Relaxed surfaces of Ba3TeO6 (P21/c)

Miller indices refer to the conventional cell with roughly a = 10.6 Å, b = 6.3 Å, c = 10.5 Å, beta = 107.7°. A slab's termination, or an adsorbate's site, needn't be the most stable one. Unless it was free, the lattice is the bulk crystal's, which may come from another functional.

A (001) slab (24 Ba, 48 O and 8 Te atoms), relaxed in r2SCAN:
80
Lattice="6.2531 0 0 0 10.6236 0 0 0 35.6926" pbc="T T F"
Ba 5.716 9.914 8.231
O 4.047 8.021 8.674
O 6.192 1.533 9.239
Ba 3.154 1.951 9.288
O 1.396 3.919 9.285
Ba 6.15 6.259 9.264
O 1.52 9.207 9.366
O 4.831 3.954 9.473
O 4.033 10.187 10.242
Te 3.095 8.446 10.31
Te 0.066 3.12 10.384
O 2.057 6.841 10.536
O 4.566 7.56 11.263
O 1.54 2.248 11.411
Ba 0.24 10.485 11.546
O 5.042 2.299 11.605
O 0.123 4.661 11.584
Ba 3.206 4.778 11.663
O 2.346 9.056 12.014
Ba 0.259 7.064 12.82
Ba 3.416 0.878 12.954
O 5.391 9.569 13.7
Ba 0.069 3.275 13.995
O 1.878 5.6 14.121
O 3.199 3.245 14.182
Ba 3.333 8.043 14.264
O 1.394 0.381 14.401
O 4.631 5.607 14.366
Te 3.124 4.782 15.346
O 5.226 1.104 15.365
O 1.007 8.427 15.377
Te 6.241 10.075 15.377
O 1.617 3.965 16.333
O 4.838 9.128 16.334
Ba 2.871 1.524 16.445
O 3.056 6.315 16.525
O 4.373 3.968 16.579
Ba 6.161 6.29 16.723
O 0.838 10.581 17.05
Ba 2.832 8.677 17.812
Ba 5.959 2.471 17.88
O 3.965 0.567 18.643
Ba 3.034 4.858 18.97
O 1.246 7.18 19.114
O 6.182 4.833 19.168
Ba 5.998 9.624 19.247
O 1.711 2.019 19.359
O 4.744 7.183 19.359
Te 3.114 1.073 20.315
O 4.134 2.721 20.316
Te 6.25 6.366 20.347
O 2.099 10.044 20.328
O 4.521 0.144 21.292
O 1.504 5.541 21.326
Ba 0.206 3.105 21.429
O 0.073 7.903 21.511
O 5.005 5.548 21.571
Ba 3.196 7.873 21.697
O 2.264 1.579 21.993
Ba 0.289 10.27 22.739
Ba 3.386 4.084 22.872
O 5.473 2.092 23.678
Ba 0.079 6.37 24.029
Ba 3.366 0.663 24.147
O 3.25 6.486 24.109
O 1.916 8.849 24.087
O 4.666 8.9 24.282
O 1.44 3.588 24.43
O 5.184 4.307 25.157
Te 3.192 8.028 25.309
Te 6.222 2.702 25.383
O 0.906 0.961 25.451
O 1.705 7.194 26.219
O 4.647 1.941 26.326
Ba 3.023 4.888 26.428
O 4.523 7.229 26.408
Ba 0.028 9.197 26.405
O 3.065 9.615 26.453
O 0.92 3.127 27.019
Ba 2.589 1.234 27.462

A (100) slab (24 Ba, 48 O and 8 Te atoms), relaxed in r2SCAN with the first 40 atoms held:
80
Lattice="6.2531 0 0 0 10.4585 0 0 0 36.038" pbc="T T F"
O 1.877 1.068 13.904
O 3.051 3.578 13.943
O 1.25 6.297 13.904
O 0.076 8.807 13.943
O 4.629 1.306 13.968
Ba 6.182 3.755 14.029
O 4.751 6.536 13.968
Ba 3.197 8.985 14.029
Te 3.127 1.994 15.05
Te 0 7.223 15.05
Ba 0.071 0.232 16.072
O 1.624 2.681 16.133
Ba 3.056 5.462 16.072
O 1.502 7.911 16.133
O 3.203 0.41 16.158
O 4.376 2.92 16.196
O 6.177 5.639 16.158
O 5.003 8.149 16.196
Ba 5.987 3.676 18.019
Ba 3.393 8.905 18.019
O 5.274 0.903 18.52
Ba 2.904 2.014 18.497
O 4.105 6.132 18.52
Ba 0.223 7.244 18.497
O 1.7 4.97 18.947
O 1.426 10.2 18.947
O 3.991 3.863 20.045
O 5.389 9.092 20.045
Te 0 0.376 20.11
Te 3.127 5.605 20.11
O 0.864 2.119 20.175
O 2.262 7.348 20.175
O 4.827 1.011 21.273
O 4.553 6.24 21.273
Ba 6.03 3.967 21.723
O 2.148 5.078 21.7
Ba 3.349 9.196 21.723
O 0.979 10.308 21.7
Ba 2.86 2.306 22.201
Ba 0.267 7.535 22.201
Ba 6.052 7.123 8.234
O 5.586 4.311 8.294
Ba 0.541 0.535 8.352
Ba 3.151 4.908 8.535
O 1.896 8.374 8.561
O 4.615 9.321 8.702
O 1.66 2.964 9.044
O 3.971 7.025 9.891
O 5.591 1.959 10.014
Te 0.129 3.729 9.973
O 0.997 5.494 10.002
Te 3.194 8.835 9.966
O 2.284 0.086 10.076
O 4.802 4.37 10.921
Ba 3.331 1.998 11.416
O 2.021 8.217 11.401
O 4.403 9.367 11.42
O 1.016 3.382 11.657
Ba 5.97 7.169 11.693
Ba 0.233 0.267 12.111
Ba 2.838 5.553 12.097
O 3.3 0.314 24.019
Ba 3.19 5.761 24.036
O 1.861 8.349 24.013
O 4.568 8.3 24.044
O 1.199 3.001 24.095
O 4.695 3.488 24.082
Ba 6.208 0.541 24.248
O 0.222 5.593 24.155
Te 3.183 9.185 25.189
Te 6.235 4.012 25.264
Ba 0.049 7.693 25.988
Ba 3.165 2.018 26.053
O 1.764 10.037 26.125
O 4.604 9.88 26.231
O 5.875 2.456 26.265
O 1.574 4.534 26.322
O 3.048 7.556 26.292
O 5.051 5.115 26.388
Ba 3.155 5.674 27.718

A (010) slab (24 Ba, 48 O and 8 Te atoms), relaxed in r2SCAN:
80
Lattice="10.4585 0 0 -3.2354 10.119 0 0 0 28.5805" pbc="T T F"
O 0.964 1.219 8.541
O 6.259 9.164 8.454
O 8.813 5.076 8.7
O 2.114 5.273 8.804
O 4.211 3.42 8.868
Ba 7.116 6.863 9.128
Ba 7.163 3.201 9.267
Ba 0.21 3.506 9.403
Te -0.01 0.104 9.711
O 8.906 1.313 9.814
Te 3.682 4.983 9.778
Ba -0.026 6.925 9.838
O -1.703 8.988 9.811
Ba 3.945 9.268 9.831
Ba 3.225 1.065 9.926
O 5.531 5.152 10.303
O 3.551 6.775 10.446
O 5.859 1.048 11.148
O 6.353 9.144 11.124
O 0.804 1.162 11.223
O 3.039 4.134 11.311
O 1.078 8.885 11.344
O 8.065 3.675 11.575
O 8.254 6.541 11.609
O 0.078 5.032 11.771
Ba 5.396 3.392 12.45
Ba 5.648 7.148 12.531
O 3.579 8.995 12.552
Te 1.963 10.056 12.65
O 3.605 1.039 12.711
Ba 8.748 1.143 12.695
Te 8.819 5.044 12.724
Ba 2.043 6.615 12.803
Ba -1.517 9.016 12.815
Ba 1.595 2.942 13.025
O 7.099 5.073 13.666
O 6.097 1.101 13.909
O -1.032 3.58 13.852
O -0.991 6.371 14.006
O 1.3 8.943 14.108
O 6.529 8.943 14.472
O 4.238 6.371 14.575
O 0.867 1.101 14.672
O 4.197 3.58 14.728
O 1.869 5.073 14.914
Ba 6.824 2.942 15.555
Ba 7.273 6.615 15.777
Ba 3.712 9.016 15.766
O 8.834 1.039 15.869
Ba 3.519 1.143 15.886
Te 3.589 5.044 15.857
Te 7.192 10.056 15.931
Ba 0.419 7.148 16.049
O -1.65 8.995 16.028
Ba 0.167 3.392 16.131
O 5.308 5.032 16.809
O 2.836 3.675 17.005
O 3.025 6.541 16.972
O 6.307 8.885 17.237
O 8.268 4.134 17.27
O 0.629 1.048 17.433
O 6.033 1.162 17.358
O 1.124 9.144 17.457
O -1.678 6.775 18.135
O 0.301 5.152 18.277
Ba 8.454 1.065 18.654
Ba 5.203 6.925 18.742
Ba -1.284 9.268 18.75
O 3.676 1.313 18.767
Te -1.548 4.983 18.802
O 3.526 8.988 18.77
Te 5.219 0.104 18.869
Ba 5.44 3.506 19.178
Ba 1.933 3.201 19.313
Ba 1.887 6.863 19.452
O -1.018 3.42 19.713
O 7.343 5.273 19.776
O 3.584 5.076 19.88
O 6.193 1.219 20.039
O 1.03 9.164 20.126
